Relaxed crystal structures

Zr4CON2 (R-3m), relaxed in r2SCAN:
{"group": "R-3m", "cell": {"a": 3.271, "c": 31.87}, "sites": [["C", "3a", 0, 0, 0], ["O", "3b", 0, 0, 0.5], ["Zr", "6c", 0, 0, 0.375], ["Zr", "6c", 0, 0, 0.124], ["N", "6c", 0, 0, 0.2482]]}
